Relaxed structures: Pt7Sn

In Pt7Sn, one Pt atom in 28 (next to 12 Pt) was replaced by Ni, Pd or Ir. All runs used one cell of 32 atoms, in which the atoms and the lattice relaxed.

Pt7Sn (Fm-3m), relaxed in HSE12:
{"group": "Fm-3m", "cell": {"a": 7.932}, "sites": [["Pt", "4a", 0, 0, 0], ["Pt", "24d", 0, 0.25, 0.25], ["Sn", "4b", 0, 0, 0.5]]}

Ni substituting for Pt (next to 12 Pt) in Pt7Sn (Fm-3m), 1 in 28, spin-polarized, relaxed in r2SCAN:
{"group": "Pm-3m", "cell": {"a": 7.948}, "sites": [["Ni", "1a", 0, 0, 0], ["Pt", "3c", 0, 0.5, 0.5], ["Pt", "12i", 0, 0.2465, 0.2465], ["Pt", "12j", 0.2489, 0.2489, 0.5], ["Sn", "1b", 0.5, 0.5, 0.5], ["Sn", "3d", 0, 0, 0.5]]}

Ni substituting for Pt (next to 12 Pt) in Pt7Sn (Fm-3m), 1 in 28, spin-polarized, relaxed in PBEsol:
{"group": "Pm-3m", "cell": {"a": 7.905}, "sites": [["Ni", "1a", 0, 0, 0], ["Pt", "3c", 0, 0.5, 0.5], ["Pt", "12i", 0, 0.2468, 0.2468], ["Pt", "12j", 0.249, 0.249, 0.5], ["Sn", "1b", 0.5, 0.5, 0.5], ["Sn", "3d", 0, 0, 0.5]]}

Ni substituting for Pt (next to 12 Pt) in Pt7Sn (Fm-3m), 1 in 28, spin-polarized, relaxed in HSE06 (doubtful):
{"group": "Pm-3m", "cell": {"a": 7.929}, "sites": [["Ni", "1a", 0, 0, 0], ["Pt", "3c", 0, 0.5, 0.5], ["Pt", "12i", 0, 0.246, 0.246], ["Pt", "12j", 0.2486, 0.2486, 0.5], ["Sn", "1b", 0.5, 0.5, 0.5], ["Sn", "3d", 0, 0, 0.5]]}

Ni substituting for Pt (next to 12 Pt) in Pt7Sn (Fm-3m), 1 in 28, spin-polarized, relaxed in HSE12 (doubtful):
{"group": "Pm-3m", "cell": {"a": 7.923}, "sites": [["Ni", "1a", 0, 0, 0], ["Pt", "3c", 0, 0.5, 0.5], ["Pt", "12i", 0, 0.2462, 0.2462], ["Pt", "12j", 0.2487, 0.2487, 0.5], ["Sn", "1b", 0.5, 0.5, 0.5], ["Sn", "3d", 0, 0, 0.5]]}

Pd substituting for Pt (next to 12 Pt) in Pt7Sn (Fm-3m), 1 in 28, relaxed in r2SCAN:
{"group": "Pm-3m", "cell": {"a": 7.964}, "sites": [["Pd", "1a", 0, 0, 0], ["Pt", "3c", 0, 0.5, 0.5], ["Pt", "12i", 0, 0.2499, 0.2499], ["Pt", "12j", 0.2498, 0.2498, 0.5], ["Sn", "1b", 0.5, 0.5, 0.5], ["Sn", "3d", 0, 0, 0.5]]}

Pd substituting for Pt (next to 12 Pt) in Pt7Sn (Fm-3m), 1 in 28, relaxed in PBEsol:
{"group": "Pm-3m", "cell": {"a": 7.922}, "sites": [["Pd", "1a", 0, 0, 0], ["Pt", "3c", 0, 0.5, 0.5], ["Pt", "12i", 0, 0.2499, 0.2499], ["Pt", "12j", 0.2498, 0.2498, 0.5], ["Sn", "1b", 0.5, 0.5, 0.5], ["Sn", "3d", 0, 0, 0.5]]}

Pd substituting for Pt (next to 12 Pt) in Pt7Sn (Fm-3m), 1 in 28, relaxed in HSE06:
{"group": "Pm-3m", "cell": {"a": 7.94}, "sites": [["Pd", "1a", 0, 0, 0], ["Pt", "3c", 0, 0.5, 0.5], ["Pt", "12i", 0, 0.2499, 0.2499], ["Pt", "12j", 0.2498, 0.2498, 0.5], ["Sn", "1b", 0.5, 0.5, 0.5], ["Sn", "3d", 0, 0, 0.5]]}

Pd substituting for Pt (next to 12 Pt) in Pt7Sn (Fm-3m), 1 in 28, relaxed in HSE12:
{"group": "Pm-3m", "cell": {"a": 7.93}, "sites": [["Pd", "1a", 0, 0, 0], ["Pt", "3c", 0, 0.5, 0.5], ["Pt", "12i", 0, 0.2499, 0.2499], ["Pt", "12j", 0.2498, 0.2498, 0.5], ["Sn", "1b", 0.5, 0.5, 0.5], ["Sn", "3d", 0, 0, 0.5]]}

Ir substituting for Pt (next to 12 Pt) in Pt7Sn (Fm-3m), 1 in 28, relaxed in r2SCAN:
{"group": "Pm-3m", "cell": {"a": 7.96}, "sites": [["Ir", "1a", 0, 0, 0], ["Pt", "3c", 0, 0.5, 0.5], ["Pt", "12i", 0, 0.2482, 0.2482], ["Pt", "12j", 0.2497, 0.2497, 0.5], ["Sn", "1b", 0.5, 0.5, 0.5], ["Sn", "3d", 0, 0, 0.5]]}

Ir substituting for Pt (next to 12 Pt) in Pt7Sn (Fm-3m), 1 in 28, relaxed in PBEsol:
{"group": "Pm-3m", "cell": {"a": 7.919}, "sites": [["Ir", "1a", 0, 0, 0], ["Pt", "3c", 0, 0.5, 0.5], ["Pt", "12i", 0, 0.2483, 0.2483], ["Pt", "12j", 0.2498, 0.2498, 0.5], ["Sn", "1b", 0.5, 0.5, 0.5], ["Sn", "3d", 0, 0, 0.5]]}

Ir substituting for Pt (next to 12 Pt) in Pt7Sn (Fm-3m), 1 in 28, relaxed in HSE06:
{"group": "Pm-3m", "cell": {"a": 7.936}, "sites": [["Ir", "1a", 0, 0, 0], ["Pt", "3c", 0, 0.5, 0.5], ["Pt", "12i", 0, 0.2479, 0.2479], ["Pt", "12j", 0.2496, 0.2496, 0.5], ["Sn", "1b", 0.5, 0.5, 0.5], ["Sn", "3d", 0, 0, 0.5]]}

Ir substituting for Pt (next to 12 Pt) in Pt7Sn (Fm-3m), 1 in 28, relaxed in HSE12:
{"group": "Pm-3m", "cell": {"a": 7.925}, "sites": [["Ir", "1a", 0, 0, 0], ["Pt", "3c", 0, 0.5, 0.5], ["Pt", "12i", 0, 0.2477, 0.2477], ["Pt", "12j", 0.2495, 0.2495, 0.5], ["Sn", "1b", 0.5, 0.5, 0.5], ["Sn", "3d", 0, 0, 0.5]]}
